Relaxed surfaces of Mn2CoB2 (P4/mbm)

Miller indices refer to the conventional cell with roughly a = 5.5 Å, c = 3.0 Å. A slab's termination, or an adsorbate's site, needn't be the most stable one. Unless it was free, the lattice is the bulk crystal's, which may come from another functional.

A (201) slab (24 B, 12 Co and 24 Mn atoms, net moment 82.9 μB), relaxed in r2SCAN+rVV10:
60
Lattice="5.4843 0 0 0 8.1242 0 0 0 25.3298" pbc="T T F"
B 4.799 0.818 7.231
B 3.428 4.881 7.231
Mn 3.749 2.683 7.325
Mn 4.477 6.745 7.325
Co 2.774 0.407 7.73
Co 5.453 4.469 7.73
Mn 0.906 2.119 7.909
B 2.065 4.009 7.873
Mn 1.836 6.181 7.909
B 0.677 8.071 7.873
B 4.852 3.014 9.163
B 3.374 7.076 9.163
Mn 4.539 0.812 9.377
Mn 3.688 4.874 9.377
Co 2.731 2.565 9.611
Co 0.011 6.627 9.611
Mn 1.774 0.266 9.926
Mn 0.969 4.328 9.926
B 0.635 2.14 10.093
B 2.107 6.202 10.093
B 3.37 1.149 11.191
B 4.857 5.211 11.191
Mn 4.521 3.034 11.342
Mn 3.706 7.096 11.342
Co 0 0.731 11.672
Co 2.742 4.793 11.672
Mn 1.795 2.477 11.954
Mn 0.948 6.539 11.954
B 2.103 0.29 12.117
B 0.639 4.352 12.117
B 3.381 3.361 13.213
B 4.845 7.423 13.213
Mn 3.69 1.174 13.375
Mn 4.537 5.236 13.375
Co 0 2.92 13.658
Co 2.742 6.982 13.658
Mn 0.963 0.616 13.987
Mn 1.779 4.679 13.987
B 2.115 2.502 14.138
B 0.628 6.564 14.138
B 4.849 1.511 15.237
B 3.377 5.573 15.237
Mn 3.711 3.385 15.404
Mn 4.516 7.447 15.404
Co 2.753 1.085 15.719
Co 5.473 5.147 15.719
Mn 0.946 2.838 15.953
Mn 1.797 6.901 15.953
B 0.632 0.637 16.167
B 2.11 4.699 16.167
Mn 4.578 1.531 17.421
Mn 3.648 5.594 17.421
B 4.807 3.704 17.457
B 3.419 7.766 17.457
Co 2.71 3.244 17.6
Co 0.032 7.306 17.6
Mn 1.735 0.967 18.004
Mn 1.007 5.029 18.004
B 0.686 2.832 18.099
B 2.057 6.894 18.099

A (211) slab (24 B, 12 Co and 24 Mn atoms, net moment 84.4 μB), relaxed in r2SCAN+rVV10 with the first 22 atoms held:
60
Lattice="6.2497 0 0 3.3756 7.5988 0 0 0 25.0511" pbc="T T F"
Co 8.188 5.461 10.319
Mn 3.499 3.582 10.936
B 3.931 1.415 10.976
B 4.901 7.038 11.049
Mn 5.659 0.056 11.221
Co 5.782 2.572 11.268
Mn 5.905 5.087 11.315
B 3.789 5.704 11.487
Mn 1.816 1.561 11.6
B 7.633 3.729 11.559
Co 6.751 7.281 12.217
Mn 8.311 5.402 12.834
B 6.338 1.26 12.947
B 2.494 3.235 12.875
Mn 4.222 1.877 13.119
Co 4.345 4.392 13.166
Mn 4.468 6.907 13.213
B 8.602 7.524 13.385
Mn 6.628 3.382 13.498
B 6.195 5.549 13.458
Co 1.939 1.503 14.115
Mn 6.874 7.223 14.732
Mn 3.44 7.565 7.14
B 3.925 5.435 7.295
B 1.527 3.41 7.367
Mn 5.678 4.009 7.446
Mn 2.595 1.464 7.536
Co 5.721 6.517 7.59
B 6.75 2.086 7.685
B 7.561 7.581 7.749
Mn 8.047 5.47 7.757
Co 3.362 3.708 8.39
Mn 4.939 1.754 8.897
B 6.335 5.218 9.147
B 8.714 7.17 9.068
Co 0.968 0.748 9.362
Mn 4.221 5.847 9.381
Mn 7.351 3.268 9.478
B 5.212 3.872 9.58
B 2.844 1.926 9.652
Mn 6.631 7.344 9.709
B 4.899 3.089 14.845
B 7.301 5.049 14.771
Mn 2.776 3.71 14.974
Mn 5.905 1.128 15.075
Co 2.924 6.221 15.063
B 3.773 1.745 15.278
Mn 5.199 5.21 15.42
B 4.793 7.389 15.376
Co 6.741 3.318 16.097
Mn 2.052 1.495 16.677
Co 4.384 0.425 16.846
Mn 7.62 5.519 16.842
B 5.921 6.925 16.769
B 3.442 4.878 16.894
Mn 4.429 2.914 16.961
B 2.372 3.555 17.1
B 6.162 1.543 17.173
Mn 3.771 7.059 17.267
Co 5.364 5.11 17.794

A (310) slab (28 B, 14 Co and 28 Mn atoms, net moment 96.5 μB), relaxed in r2SCAN+rVV10:
70
Lattice="2.9969 0 0 0 17.3429 0 0 0 25.619" pbc="T T F"
Mn 1.498 10.083 7.243
Mn 1.498 7.137 7.387
B 0 15.596 7.367
Co 0 12.193 7.531
Co 0 3.426 7.703
B 0 5.624 7.665
B 0 1.306 7.782
Mn 1.498 17.042 7.78
B 0 8.688 8.048
Mn 1.498 14.26 7.953
B 0 10.311 8.827
Mn 1.498 4.875 8.953
Mn 1.498 2.065 9.056
B 0 0.463 9.323
Co 0 6.918 9.378
B 0 13.449 9.382
Co 0 15.648 9.429
Mn 1.498 11.816 9.518
Mn 1.498 8.914 9.67
B 0 3.503 9.841
B 0 5.121 10.61
Mn 1.498 14.222 10.816
Mn 1.498 17.092 10.769
Co 0 10.41 11.029
B 0 12.614 10.968
Co 0 1.73 11.111
B 0 8.205 11.131
Mn 1.498 6.584 11.33
Mn 1.498 3.723 11.422
B 0 15.677 11.584
Mn 1.498 11.883 12.419
B 0 17.276 12.388
Mn 1.498 9.016 12.516
B 0 7.405 12.738
Co 0 5.203 12.809
Co 0 13.874 12.809
B 0 3.001 12.881
Mn 1.498 1.389 13.103
B 0 10.473 13.231
Mn 1.498 15.866 13.2
B 0 12.071 14.035
Mn 1.498 6.683 14.197
Mn 1.498 3.822 14.289
B 0 2.201 14.488
Co 0 8.675 14.508
Co 0 17.339 14.59
B 0 15.135 14.651
Mn 1.498 13.527 14.803
Mn 1.498 10.657 14.85
B 0 5.285 15.009
B 0 6.903 15.778
Mn 1.498 1.492 15.949
Mn 1.498 15.933 16.101
Co 0 3.488 16.241
Co 0 12.1 16.19
B 0 14.3 16.237
B 0 9.943 16.296
Mn 1.498 8.341 16.563
Mn 1.498 5.531 16.666
B 0 0.095 16.792
B 0 1.718 17.571
Mn 1.498 13.488 17.666
B 0 9.1 17.837
Mn 1.498 10.706 17.839
Co 0 6.98 17.916
B 0 4.782 17.954
Co 0 15.556 18.088
Mn 1.498 3.268 18.232
B 0 12.152 18.252
Mn 1.498 0.322 18.376

A (111) slab (20 B, 10 Co and 20 Mn atoms, net moment 69.7 μB), relaxed in r2SCAN+rVV10 with the first 20 atoms held:
50
Lattice="6.2497 0 0 1.4371 6.0823 0 0 0 25.7801" pbc="T T F"
Co 0.969 0.767 10.697
Mn 2.529 2.745 10.697
Co 4.813 3.808 10.697
Mn 7.096 4.872 10.697
B 6.663 2.8 11.335
Mn 4.936 1.433 11.526
B 2.82 0.901 11.883
B 5.368 5.578 11.883
Mn 3.253 5.046 12.239
B 1.525 3.679 12.43
Mn 1.092 1.607 13.068
Co 3.376 2.671 13.068
Mn 5.659 3.734 13.068
Co 7.219 5.712 13.068
B 5.226 1.663 13.706
Mn 3.499 0.296 13.898
B 3.931 4.441 14.254
B 2.82 5.846 14.254
Mn 1.816 3.909 14.61
B 6.338 2.542 14.802
B 0.453 1.755 7.344
B 5.655 3.078 7.344
Mn 4.654 1.21 7.504
B 4.36 5.923 7.787
Co 2.334 1.843 8.332
Mn 3.959 3.869 8.281
Co 6.174 4.888 8.332
Mn 2.27 6.004 8.281
B 1.846 3.933 8.885
Mn 6.415 2.603 9.251
B 5.369 0.627 9.494
B 4.252 2.04 9.494
Mn 3.249 0.098 9.902
B 2.947 4.804 10.037
Co 1.947 1.536 15.428
Co 5.785 4.582 15.428
Mn 5.905 0.486 15.458
Mn 4.237 2.594 15.458
B 3.808 0.541 16.073
Mn 3.5 5.242 16.236
B 2.489 3.286 16.648
B 1.364 4.708 16.648
Mn 6.623 2.768 16.946
B 4.937 1.434 17.304
Co 0.548 0.41 17.725
Co 4.368 3.48 17.725
Mn 2.791 1.424 17.771
Mn 5.871 5.43 17.771
B 3.817 5.493 18.373
Mn 2.12 4.15 18.62

A (110) slab (24 B, 12 Co and 24 Mn atoms, net moment 81.8 μB), relaxed in r2SCAN+rVV10 with the first 22 atoms held:
60
Lattice="5.9938 0 0 0 7.756 0 0 0 25.914" pbc="T T F"
B 0 5.817 11.018
B 2.997 5.817 11.018
Mn 1.498 1.939 11.479
Mn 4.495 1.939 11.479
Co 0 0 12.061
Co 2.997 0 12.061
Co 0 3.878 12.061
Co 2.997 3.878 12.061
Mn 1.498 5.817 12.644
Mn 4.495 5.817 12.644
B 0 1.939 13.105
B 2.997 1.939 13.105
Mn 1.498 0.583 14
Mn 4.495 0.583 14
Mn 1.498 3.295 14
Mn 4.495 3.295 14
B 0 4.921 14
B 2.997 4.921 14
B 0 6.713 14
B 2.997 6.713 14
B 0 1.939 14.896
B 2.997 1.939 14.896
B 0 1.939 7.423
Mn 1.488 5.817 7.612
Mn 4.506 5.817 7.612
Co 0 0.097 8.15
Co 0 3.781 8.15
Co 2.997 0.041 8.191
Co 2.997 3.837 8.191
Mn 1.511 1.939 8.84
Mn 4.482 1.939 8.84
B 0 5.817 9.189
B 2.997 5.817 9.193
B 0 1.032 10.15
B 2.997 1.037 10.143
B 0 2.846 10.15
B 2.997 2.841 10.143
Mn 1.499 4.465 10.101
Mn 4.495 4.465 10.101
Mn 1.499 7.169 10.101
Mn 4.495 7.169 10.101
Mn 1.48 5.817 15.358
Mn 4.514 5.817 15.358
Co 2.997 0.014 15.868
Co 0 3.88 15.905
Co 2.997 3.864 15.868
Co 0 7.754 15.905
Mn 1.476 1.939 16.66
Mn 4.518 1.939 16.66
B 2.997 5.817 16.887
B 0 5.817 17.043
B 2.997 1.033 17.726
B 2.997 2.845 17.726
B 0 1.004 17.768
B 0 2.874 17.768
Mn 1.553 4.429 17.874
Mn 4.441 4.429 17.874
Mn 1.553 7.205 17.874
Mn 4.441 7.205 17.874
B 2.997 5.817 18.617

A (210) slab (20 B, 10 Co and 20 Mn atoms, net moment 68.3 μB), relaxed in r2SCAN+rVV10 with the first 18 atoms held:
50
Lattice="2.9969 0 0 0 12.2633 0 0 0 26.1747" pbc="T T F"
Co 0 1.226 10.879
B 0 8.208 11.162
B 0 11.32 11.256
Mn 1.498 9.75 11.677
Mn 1.498 2.882 12.045
Co 0 4.905 12.106
Mn 1.498 6.929 12.166
Mn 1.498 0.06 12.534
B 0 1.603 13.049
B 0 10.754 12.955
Co 0 8.584 13.332
B 0 3.302 13.615
B 0 6.415 13.709
Mn 1.498 4.845 14.129
Mn 1.498 10.239 14.498
Co 0 0 14.558
Mn 1.498 2.024 14.618
Mn 1.498 7.418 14.987
Mn 1.498 0.37 7.12
Mn 1.498 4.448 7.243
Co 0 2.419 7.269
Mn 1.498 9.772 7.692
B 0 11.374 8.148
B 0 8.314 8.178
Co 0 6.183 8.441
B 0 0.831 8.684
B 0 3.966 8.768
Mn 1.498 2.391 9.232
Mn 1.498 7.772 9.565
Co 0 9.82 9.701
Mn 1.498 11.837 9.72
Mn 1.498 4.977 10.048
B 0 3.412 10.496
B 0 6.5 10.611
B 0 5.831 15.411
B 0 8.969 15.487
Co 0 3.677 15.761
B 0 10.675 16.042
B 0 1.52 16.16
Mn 1.498 12.212 16.635
Co 0 7.358 16.913
Mn 1.498 5.29 17.058
Mn 1.498 9.421 17.087
Mn 1.498 2.511 17.557
B 0 0.885 17.792
B 0 4.083 17.841
Co 0 11.029 18.146
B 0 5.826 18.396
B 0 8.82 18.47
Mn 1.498 7.325 18.923

A (221) slab (28 B, 14 Co and 28 Mn atoms, net moment 98.1 μB), relaxed in r2SCAN+rVV10 with the first 25 atoms held:
70
Lattice="7.756 0 0 3.878 7.1389 0 0 0 25.2484" pbc="T T F"
B 4.921 1.872 10.721
B 6.713 1.872 10.721
Co 3.878 5.442 10.721
Co 7.756 5.442 10.721
Mn 9.695 7.017 11.045
B 1.939 1.386 11.472
Mn 3.295 3.13 11.535
Mn 8.339 3.13 11.535
B 9.695 4.875 11.597
Mn 5.817 6.383 12.024
Co 3.878 0.819 12.348
Co 7.756 0.819 12.348
B 4.921 4.389 12.348
B 6.713 4.389 12.348
Mn 5.817 2.394 12.673
B 9.695 3.902 13.1
B 5.817 0.252 13.225
Mn 3.295 5.647 13.162
Mn 8.339 5.647 13.162
Mn 1.939 1.761 13.652
Co 3.878 3.335 13.976
Co 7.756 3.335 13.976
B 4.921 6.905 13.976
B 6.713 6.905 13.976
Mn 5.817 4.91 14.301
Mn 9.695 5.892 7.204
Co 3.934 0.475 7.524
Co 7.7 0.475 7.524
B 2.793 3.971 7.559
B 8.841 3.971 7.559
Mn 1.939 2.002 7.876
Mn 4.451 5.197 8.23
Mn 7.183 5.197 8.23
B 5.817 6.961 8.211
B 5.817 3.524 8.311
Mn 5.817 1.364 8.806
Co 3.912 2.918 9.031
Co 7.722 2.918 9.031
B 8.803 6.481 9.103
B 10.587 6.481 9.103
Mn 9.695 4.487 9.505
B 5.817 6.007 9.787
Mn 0.586 0.605 9.883
Mn 3.292 0.605 9.883
B 1.939 2.356 9.979
Mn 5.817 3.874 10.429
B 9.695 6.422 14.721
Mn 4.485 1.037 14.797
Mn 7.149 1.037 14.797
B 5.817 2.782 14.925
Mn 9.695 4.27 15.246
B 2.848 2.282 15.608
B 8.786 2.282 15.608
Co 3.87 5.849 15.579
Co 7.764 5.849 15.579
Mn 1.939 0.28 15.872
B 5.817 5.284 16.394
B 5.817 1.783 16.487
Mn 4.451 3.548 16.548
Mn 7.183 3.548 16.548
Mn 9.695 6.78 16.861
Co 3.817 1.151 17.128
Co 7.817 1.151 17.128
B 2.798 4.8 17.206
B 8.836 4.8 17.206
Mn 1.939 2.774 17.545
B 5.817 4.402 17.899
B 1.939 0.565 17.997
Mn 4.484 5.972 17.991
Mn 7.149 5.972 17.991
